Relaxed crystal structures

Li2InPb (P4/mmm), relaxed in r2SCAN:
{"group": "P4/mmm", "cell": {"a": 3.483, "c": 6.841}, "sites": [["Li", "2g", 0, 0, 0.2403], ["In", "1c", 0.5, 0.5, 0], ["Pb", "1d", 0.5, 0.5, 0.5]]}

CsPt2In (I-42d), relaxed in r2SCAN:
{"group": "I-42d", "cell": {"a": 7.936, "c": 7.557}, "sites": [["In", "4a", 0, 0, 0], ["Cs", "4b", 0, 0, 0.5], ["Pt", "8d", 0.1695, 0.25, 0.125]]}

Cs2InBi (Ibca), relaxed in r2SCAN:
{"group": "Ibca", "cell": {"a": 12.448, "b": 12.27, "c": 20.43}, "sites": [["Bi", "16f", 0.0596, 0.142, 0.9306], ["In", "16f", 0.1072, 0.3112, 0.8208], ["Cs", "16f", 0.3757, 0.6315, 0.1265], ["Cs", "8d", 0.25, 0.3904, 0], ["Cs", "8c", 0.8659, 0, 0.25]]}

Cs2InBi (I-4), no spin, relaxed in r2SCAN:
{"group": "I-4", "cell": {"a": 9.779, "c": 17.543}, "sites": [["Bi", "8g", 0.0974, 0.2192, 0.1007], ["In", "8g", 0.0816, 0.1929, 0.9188], ["Cs", "8g", 0.4358, 0.1899, -0.006], ["Cs", "4e", 0, 0, 0.2707], ["Cs", "2c", 0, 0.5, 0.25], ["Cs", "2d", 0, 0.5, 0.75]]}
